Relaxed crystal structures

Co2GeO4 (Imma), relaxed in r2SCAN+U:
{"group": "Imma", "cell": {"a": 6.137, "b": 5.853, "c": 7.843}, "sites": [["Co", "4a", 0, 0, 0], ["Co", "4c", 0.25, 0.25, 0.25], ["Ge", "4b", 0, 0, 0.5], ["O", "8h", 0, 0.0215, 0.2635], ["O", "8i", 0.2837, 0.25, 0.9907]]}

Na2CoGeO4 (Pc), relaxed in r2SCAN+U:
{"group": "Pn", "cell": {"a": 7.155, "b": 5.615, "c": 5.318, "beta": 89.97}, "sites": [["Ge", "2a", 0, 0.8166, 0], ["Na", "2a", 0.4976, 0.8226, -0.0184], ["Co", "2a", 0.2458, 0.3154, -0.0047], ["Na", "2a", 0.7529, 0.3216, 0.984], ["O", "2a", 0.9753, 0.7942, 0.3291], ["O", "2a", 0.2947, 0.2946, 0.362], ["O", "2a", 0.5246, 0.8805, 0.4161], ["O", "2a", 0.7025, 0.343, 0.4124]]}

Co2Ge3O8 (R-3m), relaxed in r2SCAN+U:
{"group": "R-3m", "cell": {"a": 5.793, "c": 14.379}, "sites": [["Ge", "9e", 0.5, 0, 0], ["Co", "6c", 0, 0, 0.1166], ["O", "6c", 0, 0, 0.2571], ["O", "18h", 0.1811, 0.8189, 0.0665]]}

Na4Co2Ge3O10 (C2/m), relaxed in r2SCAN+U:
{"group": "C2/m", "cell": {"a": 5.041, "b": 14.963, "c": 5.687, "beta": 108.52}, "sites": [["Ge", "2a", 0, 0, 0], ["Ge", "4g", 0, 0.3983, 0], ["Co", "4g", 0, 0.2017, 0], ["Na", "4h", 0, 0.0935, 0.5], ["Na", "4h", 0, 0.3069, 0.5], ["O", "4i", 0.2632, 0, 0.8156], ["O", "8j", 0.2792, 0.1887, 0.7945], ["O", "8j", 0.259, 0.4083, 0.8157]]}
